Relaxed structures from a DFT study of an O vacancy near the interface of SiO2 on Si(001)

They can include metastable forms and reference structures, such as a clean host or a free molecule. Learned potentials proposed many of the starting structures, and made any amorphous part.

A reaction's end (FH7O85Si166), relaxed in HSE06:
259
Lattice="12.1738 0 0 0 12.1738 0 -0.3008 0.1299 29.8115" pbc="T T T"
O 0.927 8.386 0.053
Si 9.343 11.338 0.098
O 5.947 6.161 0.206
O 3.795 1.419 0.253
Si 2.426 8.993 0.44
O 10.41 10.206 0.516
Si 2.247 0.955 0.581
Si 7.106 10.628 0.644
Si 5.273 1.965 0.72
Si 4.451 5.612 0.666
Si 11.685 7.747 0.674
Si 11.881 3.961 0.779
Si 7.42 6.726 0.771
Si 9.531 3.371 0.928
O 9.813 0.424 0.973
Si 2.31 11.018 1.721
Si 6.096 0.124 1.946
Si 3.482 7.385 1.859
Si 10.879 9.509 1.946
Si 1.095 2.473 1.975
Si 12.072 5.927 2.013
Si 7.165 8.685 2.003
Si 4.795 3.782 2.08
Si 8.393 5.042 2.077
Si 9.626 1.46 2.226
Si 0.502 10.449 3.195
Si 4.164 11.588 3.171
Si 2.903 3.17 3.333
Si 1.74 6.673 3.289
Si 5.288 8.054 3.278
Si 6.619 4.322 3.424
Si 10.233 5.593 3.423
Si 9.026 9.145 3.365
Si 7.789 0.722 3.452
Si 11.558 1.806 3.455
Si 3.532 1.247 4.575
Si 1.106 8.577 4.567
Si 10.862 3.7 4.704
Si 2.348 4.941 4.738
Si 5.973 6.211 4.657
Si 4.727 9.839 4.664
Si 8.428 11.001 4.698
Si 12.106 12.14 4.74
Si 7.187 2.514 4.798
Si 9.637 7.382 4.784
Si 1.768 0.627 6.027
Si 5.321 1.85 6.029
Si 11.511 7.989 6.039
Si 2.91 9.175 5.996
Si 6.583 10.386 6.029
Si 9.053 3.088 6.085
Si 0.509 4.316 6.057
Si 4.189 5.545 6.05
Si 7.787 6.754 6.07
Si 10.251 11.576 6.067
Si 5.975 0.035 7.388
Si 9.659 1.245 7.407
Si 1.134 2.465 7.376
Si 4.766 3.687 7.387
Si 8.419 4.914 7.416
Si 12.089 6.143 7.396
Si 3.555 7.364 7.387
Si 7.194 8.572 7.419
Si 10.87 9.769 7.431
Si 2.341 10.981 7.392
Si 7.817 0.637 8.737
Si 11.49 1.857 8.747
Si 2.952 3.074 8.742
Si 10.264 5.516 8.748
Si 1.745 6.721 8.749
Si 4.163 11.573 8.749
Si 6.595 4.269 8.758
Si 5.382 7.935 8.77
Si 9.038 9.14 8.775
Si 0.522 10.395 8.767
Si -0.079 0.05 10.119
Si 3.557 1.238 10.093
Si 7.228 2.452 10.112
Si 10.893 3.686 10.105
Si 2.367 4.891 10.107
Si 5.983 6.085 10.129
Si 9.632 7.293 10.129
Si 1.119 8.54 10.089
Si 4.779 9.759 10.11
Si 8.436 10.991 10.096
Si 5.392 1.823 11.442
Si 11.478 7.9 11.445
Si 2.949 9.115 11.434
Si 6.613 10.374 11.443
Si 1.746 0.638 11.481
Si 9.062 3.081 11.46
Si 0.57 4.252 11.465
Si 4.168 5.475 11.51
Si 7.817 6.654 11.5
Si 10.262 11.609 11.453
Si 10.837 9.738 12.748
Si 9.685 1.276 12.816
Si 4.803 3.615 12.835
Si -0.031 6.074 12.794
Si 3.533 7.322 12.842
Si 7.189 8.525 12.766
Si 2.336 10.931 12.761
Si 6.009 12.191 12.81
Si 1.19 2.457 12.886
Si 8.445 4.835 12.909
Si 7.838 0.709 14.148
Si 5.384 7.938 14.143
Si 8.994 9.172 14.089
Si 0.509 10.263 14.074
Si 4.165 11.499 14.107
Si 11.507 1.865 14.206
Si 10.365 5.468 14.166
Si 1.742 6.653 14.233
Si 3.059 2.97 14.276
Si 6.576 4.187 14.262
Si 9.719 7.367 15.386
Si 8.393 11.029 15.423
Si -0.081 12.095 15.386
Si 5.979 6.122 15.47
Si 4.791 9.729 15.532
Si 3.634 1.047 15.592
Si 10.939 3.677 15.631
Si 2.509 4.849 15.586
Si 1.06 8.483 15.557
Si 7.15 2.351 15.723
Si 7.954 6.551 16.611
Si 10.313 11.379 16.708
Si 1.83 12.187 16.724
Si 8.887 3.515 16.849
Si 2.861 9.262 16.816
Si 6.462 10.872 16.756
Si 0.704 4.277 16.93
Si 11.241 8.391 16.86
Si 5.566 0.985 16.989
Si 4.316 5.507 16.995
O 8.315 5.031 17.09
O 10.757 9.895 17.233
O 2.362 10.743 17.282
O 0.441 5.713 17.647
H 4.814 4.266 17.658
H 10.076 0.084 17.883
O 7.875 7.587 17.867
O 1.333 0.702 18.1
O 1.095 3.276 18.16
O 3.099 8.328 18.16
O 6.894 10.098 18.152
O 9.182 3.027 18.379
O 11.274 7.738 18.354
Si 4.175 7.204 18.661
Si 11.695 6.271 18.849
Si 7.043 8.613 18.782
O 5.564 7.992 18.919
Si 1.658 2.002 18.967
O 10.408 5.325 19
Si 4.658 1.274 19.21
O 3.26 2.134 19.186
Si 9.707 3.993 19.576
O 4.335 11.973 19.838
O 5.674 2.041 20.215
O 0.364 6.341 20.202
O 3.829 6.598 20.152
O 7.819 8.726 20.187
O 0.863 1.763 20.349
O 10.828 3.151 20.336
O 8.483 4.468 20.489
H 2.117 11.041 20.649
O 6.236 5.719 20.934
O 8.692 11.059 21.027
O 10.628 0.694 21.142
O 8.048 1.397 21.126
Si 11.623 1.98 21.077
H 2.373 8.089 21.101
Si 3.462 11.387 21.099
Si 4.809 6.299 21.435
Si 6.59 1.949 21.546
Si 8.096 9.633 21.492
Si 9.128 0.306 21.629
Si 7.397 4.817 21.61
Si 0.522 7.003 21.661
O 1.602 8.199 21.66
O 4.172 10.071 21.717
O 11.288 7.602 22.144
O 6.76 3.433 22.156
O 5.058 7.68 22.223
O 3.389 0.352 22.252
O 6.702 9.793 22.278
O 4.136 5.191 22.391
O 9.164 8.997 22.496
O -0.187 2.465 22.577
F 10.461 4.487 22.572
O 0.941 5.789 22.635
Si 5.225 9.238 22.6
O 5.897 1.012 22.683
O 8.021 5.612 22.858
O 9.037 0.283 23.249
Si 4.379 1.109 23.272
O 3.993 2.668 23.272
Si 10.343 8.241 23.266
Si 11.137 3.428 23.545
Si 3.929 4.216 23.665
Si 1.103 5.302 24.151
O 9.672 7.12 24.219
O 11.23 9.206 24.227
O 4.99 9.422 24.198
O 9.99 2.551 24.268
O 2.464 4.479 24.266
Si 8.806 5.761 24.262
O 11.301 0.332 24.48
Si 9.82 0.95 24.484
O -0.082 4.251 24.537
O 4.246 0.431 24.746
H 9.691 4.713 24.715
O 4.99 4.527 24.855
O 1.673 12.072 24.973
O 1.06 6.577 25.124
O 4.848 7.071 25.206
O 7.699 5.726 25.429
Si 5.418 8.549 25.497
Si 0.202 12.216 25.628
O 7.03 8.598 25.699
Si 3.052 0.13 25.798
Si 11.146 9.431 25.835
O 9.08 0.656 25.875
Si 4.789 5.668 25.993
O 9.565 9.505 26.133
O -0.264 10.798 26.289
Si 1.034 7.359 26.535
O 0.287 1.353 26.612
O 11.813 8.179 26.63
O 2.213 8.473 26.555
O 3.381 5.386 26.698
Si 8.054 9.395 26.667
O 2.882 1.423 26.772
O 7.475 10.905 26.77
O 3.189 11.011 26.754
Si 7.43 5.29 26.948
O 4.75 9.036 26.89
O 7.401 3.701 27.215
O 5.889 5.727 27.175
Si 8.302 12.24 27.152
Si 3.245 9.487 27.278
Si 1.53 1.949 27.506
O 7.294 1.171 27.732
O 1.685 3.57 27.693
O 1.204 6.233 27.712
Si 2.341 5.062 27.872
O 8.524 6.027 27.886
O 8.141 8.655 28.105
O 9.313 11.822 28.344
Si 7.261 2.63 28.415
O 1.255 1.215 28.923
Si 8.657 7.318 28.884
O 2.966 9.406 28.871
H -0.207 4.317 29.178
H 6 10.518 29.23
O 5.872 2.649 29.265
O 3.146 5.23 29.27
O 8.528 2.928 29.363
O 10.21 7.51 29.368

A reaction's end (H6O85Si166), relaxed in HSE06:
257
Lattice="12.1738 0 0 0 12.1738 0 -0.3008 0.1299 29.8115" pbc="T T T"
O 0.971 8.339 0.038
O 5.983 6.091 0.131
Si 9.372 11.267 0.142
O 3.826 1.385 0.252
Si 2.464 8.965 0.426
O 10.434 10.119 0.521
Si 2.273 0.934 0.571
Si 4.492 5.571 0.648
Si 5.305 1.926 0.717
Si 7.47 6.633 0.695
Si 11.73 7.691 0.657
Si 7.131 10.578 0.661
Si 11.912 3.919 0.772
Si 9.567 3.303 0.93
O 9.872 0.334 1.03
Si 2.33 10.992 1.708
Si 3.525 7.352 1.841
Si 6.123 0.087 1.951
Si 1.123 2.443 1.978
Si 12.106 5.883 2.009
Si 7.212 8.6 1.958
Si 10.917 9.442 1.953
Si 4.828 3.749 2.075
Si 8.42 4.984 2.063
Si 9.664 1.41 2.245
Si 0.525 10.424 3.189
Si 4.182 11.568 3.166
Si 2.93 3.153 3.33
Si 1.773 6.651 3.277
Si 5.33 8.019 3.258
Si 6.645 4.294 3.425
Si 10.254 5.568 3.41
Si 9.047 9.1 3.355
Si 7.81 0.697 3.459
Si 11.588 1.789 3.469
Si 3.552 1.23 4.573
Si 1.132 8.556 4.56
Si 4.757 9.812 4.645
Si 10.881 3.687 4.707
Si 2.37 4.927 4.736
Si 5.995 6.188 4.655
Si 8.447 10.968 4.688
Si -0.045 12.116 4.742
Si 7.207 2.493 4.804
Si 9.656 7.352 4.783
Si 1.786 0.619 6.027
Si 5.335 1.841 6.032
Si 11.528 7.98 6.034
Si 2.935 9.163 5.985
Si 6.599 10.374 6.024
Si 9.068 3.082 6.09
Si 0.525 4.314 6.056
Si 4.206 5.537 6.05
Si 7.802 6.742 6.072
Si 10.264 11.563 6.062
Si 9.67 1.237 7.406
Si 1.145 2.462 7.374
Si 4.778 3.683 7.388
Si 8.43 4.91 7.423
Si -0.071 6.142 7.399
Si 3.568 7.36 7.386
Si 7.205 8.565 7.419
Si 10.881 9.763 7.43
Si 2.361 10.974 7.386
Si 5.988 12.2 7.386
Si 7.824 0.643 8.739
Si 11.497 1.864 8.746
Si 2.958 3.084 8.742
Si 6.601 4.276 8.763
Si 10.272 5.53 8.754
Si 1.754 6.733 8.752
Si 5.387 7.942 8.773
Si 9.043 9.149 8.777
Si 0.534 10.404 8.761
Si 4.175 11.577 8.75
Si -0.075 0.06 10.118
Si 3.562 1.249 10.089
Si 7.231 2.461 10.115
Si 10.899 3.699 10.106
Si 2.372 4.904 10.11
Si 5.983 6.096 10.133
Si 9.637 7.311 10.139
Si 1.125 8.558 10.091
Si 4.781 9.768 10.118
Si 8.433 11 10.102
Si 5.388 1.848 11.444
Si 2.946 9.141 11.445
Si 1.75 0.662 11.477
Si 9.063 3.105 11.46
Si 0.57 4.279 11.468
Si 4.165 5.498 11.518
Si 7.811 6.682 11.504
Si 11.482 7.939 11.453
Si 6.605 10.398 11.459
Si 10.258 11.627 11.452
Si 9.676 1.296 12.812
Si 4.796 3.638 12.844
Si -0.025 6.114 12.793
Si 7.183 8.552 12.782
Si 10.835 9.774 12.771
Si 2.328 10.964 12.768
Si 5.984 12.223 12.822
Si 1.192 2.483 12.882
Si 8.441 4.865 12.905
Si 3.53 7.349 12.853
Si 7.818 0.745 14.143
Si 10.359 5.522 14.15
Si 8.986 9.202 14.109
Si 0.502 10.33 14.098
Si 4.131 11.556 14.133
Si 11.502 1.889 14.189
Si 1.736 6.697 14.248
Si 5.371 7.984 14.162
Si 3.046 3.009 14.29
Si 6.57 4.226 14.263
Si 9.724 7.401 15.412
Si 8.364 11.071 15.422
Si -0.101 12.156 15.431
Si 5.98 6.165 15.477
Si 4.769 9.789 15.546
Si 3.571 1.094 15.638
Si 10.933 3.716 15.572
Si 2.5 4.891 15.602
Si 1.061 8.546 15.561
Si 7.123 2.382 15.719
Si 7.955 6.582 16.631
Si 10.271 11.43 16.716
Si 1.76 0.099 16.847
Si 8.895 3.54 16.785
Si 2.839 9.352 16.833
Si 6.442 10.927 16.767
Si 0.668 4.305 16.911
Si 11.252 8.455 16.869
Si 5.518 1.041 17.004
Si 4.315 5.566 17.002
O 8.299 5.043 17.077
O 10.728 9.946 17.231
O 2.316 10.813 17.338
O 0.365 5.752 17.586
H 4.805 4.339 17.696
H 10.024 0.125 17.895
O 7.878 7.612 17.895
O 6.91 10.148 18.149
O 1.013 3.32 18.167
O 3.111 8.41 18.162
O 1.249 0.747 18.254
O 9.298 3.056 18.295
O 11.345 7.834 18.376
Si 4.192 7.289 18.645
Si 11.674 6.328 18.818
Si 7.069 8.672 18.799
O 10.314 5.481 18.947
O 5.584 8.061 18.947
Si 1.544 2.098 19.077
Si 4.56 1.334 19.213
O 3.158 2.194 19.265
Si 9.626 4.121 19.471
O 4.264 12.017 19.817
O 3.807 6.687 20.127
O 5.599 2.098 20.193
O 8.275 4.503 20.232
O 0.368 6.279 20.159
O 7.869 8.825 20.189
O 10.681 3.435 20.441
O 0.73 2.051 20.484
H 2.099 10.974 20.639
O 6.173 5.762 20.961
H 2.478 7.791 21.002
O 7.947 1.316 21.06
Si 3.427 11.389 21.083
O 10.573 0.912 21.19
Si 11.465 2.273 21.205
O 8.849 11.055 21.248
Si 4.751 6.359 21.429
Si 6.534 1.951 21.502
Si 7.357 4.817 21.5
Si 0.539 6.959 21.611
O 1.788 7.971 21.648
Si 8.145 9.634 21.563
Si 9.118 0.4 21.697
O 4.211 10.13 21.721
O 11.38 7.787 21.961
O 6.771 3.434 22.099
O 3.3 0.363 22.223
O 5.036 7.717 22.236
O 3.998 5.233 22.299
O 6.724 9.812 22.294
O 5.819 1.04 22.64
O 9.11 8.841 22.569
Si 5.237 9.275 22.61
O 11.581 2.853 22.709
O 8.19 5.545 22.667
O 0.685 5.728 22.651
Si 4.302 1.137 23.22
O 3.888 2.69 23.179
Si 10.427 8.173 23.194
O 9.005 0.57 23.302
Si 3.849 4.241 23.567
Si 10.844 3.685 23.91
Si 9.243 5.416 23.896
O 9.997 6.849 24.023
O 2.415 4.515 24.236
Si 1.043 5.338 24.17
O 11.248 9.144 24.203
O 5.009 9.446 24.21
O 11.305 0.345 24.463
Si 9.835 0.992 24.612
O 4.219 0.467 24.697
O 5.014 4.543 24.653
O 10.008 2.587 24.767
O -0.12 4.373 24.761
O 1.178 6.693 25.021
O 1.68 12.021 24.983
O 4.796 7.076 25.17
O 8.431 5.133 25.272
Si 5.433 8.527 25.478
O 7.053 8.507 25.644
Si 0.202 12.195 25.614
Si 3.068 0.124 25.781
Si 11.165 9.38 25.81
O 9.097 0.457 25.923
Si 4.942 5.625 25.854
O 9.58 9.394 26.099
O 11.885 10.773 26.254
Si 1.132 7.394 26.47
O 2.266 8.543 26.519
O 0.307 1.323 26.61
O 11.879 8.155 26.612
Si 8.074 9.275 26.645
Si 7.771 5.082 26.736
O 6.291 5.724 26.718
O 3.289 11.029 26.749
O 2.9 1.414 26.75
O 3.681 5.232 26.764
O 7.481 10.77 26.831
O 4.811 9.013 26.895
O 7.483 3.567 27.205
Si 8.302 12.111 27.205
Si 3.316 9.505 27.275
Si 1.553 1.943 27.486
O 1.747 3.564 27.642
O 1.396 6.221 27.576
O 7.299 1.055 27.774
Si 2.483 5.019 27.814
O 8.723 5.902 27.765
O 8.172 8.494 28.054
Si 7.301 2.533 28.423
O 9.333 11.735 28.389
Si 8.739 7.167 28.807
O 1.283 1.232 28.916
O 3.01 9.405 28.863
H -0.166 4.282 29.173
H 6.044 10.493 29.23
O 5.905 2.605 29.259
O 3.171 5.191 29.273
O 10.265 7.434 29.349
O 8.562 2.828 29.38

A reaction's end (FH7O85Si166), relaxed in r2SCAN:
259
Lattice="12.1738 0 0 0 12.1738 0 -0.3008 0.1299 29.8115" pbc="T T T"
O 0.962 8.339 0.009
O 5.97 6.09 0.113
Si 9.349 11.254 0.136
O 3.811 1.4 0.212
Si 2.458 8.958 0.409
Si 2.262 0.935 0.546
O 10.411 10.095 0.499
Si 4.478 5.571 0.637
Si 11.723 7.692 0.644
Si 7.106 10.574 0.646
Si 5.292 1.936 0.692
Si 11.903 3.92 0.734
Si 7.451 6.632 0.704
Si 9.555 3.295 0.897
O 9.872 0.312 1.03
Si 2.322 10.993 1.683
Si 3.512 7.352 1.831
Si 6.109 0.096 1.929
Si 10.905 9.441 1.942
Si 1.112 2.445 1.952
Si 8.407 4.971 2.047
Si 12.095 5.878 1.987
Si 7.193 8.603 1.955
Si 4.816 3.749 2.064
Si 9.656 1.409 2.228
Si 0.514 10.431 3.17
Si 4.17 11.574 3.15
Si 2.915 3.153 3.315
Si 1.757 6.652 3.264
Si 5.314 8.021 3.255
Si 9.034 9.105 3.345
Si 7.798 0.703 3.442
Si 6.633 4.293 3.415
Si 10.242 5.566 3.393
Si 11.578 1.797 3.454
Si 1.118 8.561 4.547
Si 3.539 1.233 4.564
Si 5.984 6.188 4.649
Si 4.743 9.818 4.636
Si 10.87 3.691 4.699
Si 2.359 4.928 4.724
Si 8.435 10.975 4.677
Si 12.12 12.123 4.726
Si 7.195 2.494 4.796
Si 9.644 7.352 4.769
Si 1.773 0.623 6.019
Si 5.323 1.843 6.026
Si 4.193 5.538 6.044
Si 11.514 7.984 6.023
Si 2.921 9.168 5.977
Si 6.587 10.38 6.017
Si 9.057 3.086 6.083
Si 0.515 4.319 6.05
Si 7.792 6.745 6.067
Si 10.255 11.57 6.051
Si 9.662 1.242 7.402
Si 1.136 2.467 7.369
Si 4.768 3.686 7.386
Si 8.421 4.914 7.421
Si 12.092 6.149 7.393
Si 3.558 7.364 7.381
Si 7.195 8.57 7.415
Si 10.87 9.769 7.421
Si 2.347 10.979 7.381
Si 5.976 12.204 7.384
Si 7.815 0.648 8.736
Si 11.488 1.871 8.745
Si 2.947 3.088 8.742
Si 1.742 6.739 8.749
Si 4.16 11.58 8.749
Si 6.591 4.28 8.764
Si 10.263 5.536 8.754
Si 5.377 7.947 8.771
Si 9.034 9.157 8.776
Si 0.522 10.408 8.758
Si -0.082 0.066 10.118
Si 3.55 1.252 10.092
Si 7.224 2.465 10.117
Si 10.892 3.705 10.107
Si 2.36 4.91 10.108
Si 5.975 6.102 10.136
Si 9.63 7.32 10.141
Si 1.114 8.564 10.093
Si 4.767 9.772 10.119
Si 8.425 11.009 10.106
Si 5.378 1.851 11.445
Si 1.739 0.666 11.486
Si 9.057 3.11 11.464
Si 0.562 4.285 11.474
Si 4.151 5.507 11.518
Si 7.805 6.691 11.509
Si 11.474 7.945 11.462
Si 2.932 9.147 11.452
Si 6.592 10.405 11.457
Si 10.254 11.639 11.457
Si 9.677 1.308 12.825
Si 4.784 3.646 12.838
Si -0.031 6.117 12.805
Si 7.17 8.563 12.785
Si 10.832 9.787 12.776
Si 2.32 10.969 12.784
Si 5.973 12.226 12.828
Si 1.18 2.487 12.893
Si 8.441 4.872 12.91
Si 3.515 7.355 12.863
Si 7.812 0.752 14.142
Si 8.976 9.221 14.104
Si 0.494 10.338 14.119
Si 11.497 1.908 14.22
Si 10.36 5.521 14.169
Si 5.357 7.997 14.168
Si 4.125 11.558 14.152
Si 3.042 3.006 14.293
Si 6.556 4.242 14.251
Si 1.727 6.697 14.27
Si 9.713 7.418 15.396
Si 8.357 11.082 15.432
Si 5.971 6.178 15.475
Si -0.104 12.169 15.457
Si 10.936 3.73 15.627
Si 2.499 4.878 15.615
Si 1.047 8.548 15.584
Si 4.763 9.79 15.575
Si 3.568 1.101 15.656
Si 7.111 2.402 15.699
Si 7.946 6.612 16.621
Si 10.26 11.445 16.734
Si 8.858 3.564 16.781
Si 6.441 10.938 16.788
Si 1.759 0.109 16.873
Si 11.22 8.463 16.87
Si 2.825 9.351 16.858
Si 5.53 1.06 17.005
Si 0.696 4.306 16.971
Si 4.317 5.564 17.004
O 8.293 5.08 17.081
O 10.71 9.957 17.255
O 2.308 10.817 17.37
O 0.457 5.785 17.617
H 4.825 4.345 17.706
H 10.006 0.14 17.914
O 7.882 7.642 17.888
O 3.088 8.407 18.193
O 6.918 10.176 18.181
O 1.263 0.762 18.286
O 9.169 3.051 18.293
O 1.04 3.344 18.255
O 11.275 7.813 18.367
Si 4.189 7.286 18.642
Si 11.708 6.337 18.822
Si 7.064 8.685 18.804
O 10.413 5.385 18.914
O 5.574 8.077 18.933
Si 1.583 2.095 19.134
Si 4.607 1.34 19.217
O 3.201 2.194 19.296
Si 9.674 4.055 19.467
O 4.322 12.008 19.798
O 0.438 6.431 20.148
O 3.836 6.666 20.128
O 5.651 2.097 20.201
O 10.779 3.193 20.211
O 7.85 8.797 20.206
O 8.401 4.47 20.34
O 0.824 1.988 20.576
H 2.155 10.95 20.597
O 6.216 5.713 20.902
H 2.655 7.806 21.045
O 8.009 1.32 21.067
Si 3.479 11.363 21.052
Si 11.503 2.185 21.198
O 8.854 11.027 21.236
O 10.642 0.807 21.262
Si 4.811 6.326 21.407
Si 6.585 1.943 21.512
Si 7.398 4.81 21.536
F 10.549 5.414 21.633
Si 0.659 7.091 21.605
Si 8.166 9.604 21.571
Si 9.146 0.36 21.711
O 1.978 7.993 21.708
O 4.269 10.093 21.67
H 11.447 5.274 21.923
O 11.563 7.969 22.029
O 6.806 3.421 22.13
O 3.342 0.323 22.206
O 5.112 7.685 22.214
O 4.058 5.208 22.291
O 6.769 9.796 22.348
O 9.162 8.801 22.539
O 5.857 1.021 22.639
O 0.696 5.761 22.591
Si 5.272 9.249 22.599
O 11.49 2.905 22.653
O 8.096 5.596 22.755
Si 4.332 1.11 23.207
O 3.898 2.663 23.168
Si 10.491 8.202 23.208
O 8.991 0.524 23.316
Si 3.873 4.217 23.556
Si 10.779 3.675 23.923
Si 9.235 5.445 23.911
O 10.078 6.844 23.999
Si 1.043 5.34 24.136
O 2.42 4.524 24.186
O 4.989 9.425 24.193
O 11.228 9.202 24.252
O 11.308 0.312 24.451
Si 9.833 0.949 24.618
O 4.234 0.444 24.687
O -0.126 4.369 24.697
O 5.018 4.5 24.671
O 10.007 2.545 24.792
O 1.153 6.698 24.988
O 1.684 11.995 24.983
O 4.801 7.046 25.126
O 8.445 5.214 25.315
Si 5.431 8.499 25.454
O 7.054 8.488 25.62
Si 0.205 12.187 25.614
Si 4.939 5.611 25.849
Si 3.078 12.281 25.771
O 9.096 0.411 25.926
Si 11.15 9.401 25.86
O 9.567 9.402 26.157
O 11.881 10.791 26.308
Si 1.119 7.394 26.45
O 2.262 8.539 26.483
O 0.305 1.343 26.575
O 11.87 8.155 26.626
O 2.904 1.407 26.734
O 3.657 5.244 26.743
O 6.269 5.729 26.744
Si 8.043 9.262 26.652
O 3.312 11.016 26.744
Si 7.758 5.096 26.757
O 7.433 10.755 26.829
O 4.812 8.972 26.879
O 7.476 3.562 27.175
Si 8.269 12.09 27.199
Si 3.321 9.485 27.255
Si 1.552 1.941 27.464
O 1.741 3.562 27.621
O 1.374 6.218 27.555
O 7.265 1.046 27.747
Si 2.466 5.021 27.8
O 8.702 5.882 27.819
O 8.116 8.478 28.062
Si 7.284 2.527 28.394
O 9.304 11.724 28.383
Si 8.717 7.171 28.829
O 3.01 9.378 28.842
O 1.267 1.22 28.889
H -0.171 4.292 29.137
O 5.888 2.623 29.231
H 6.022 10.487 29.211
O 3.153 5.191 29.261
O 10.255 7.452 29.333
O 8.554 2.798 29.352
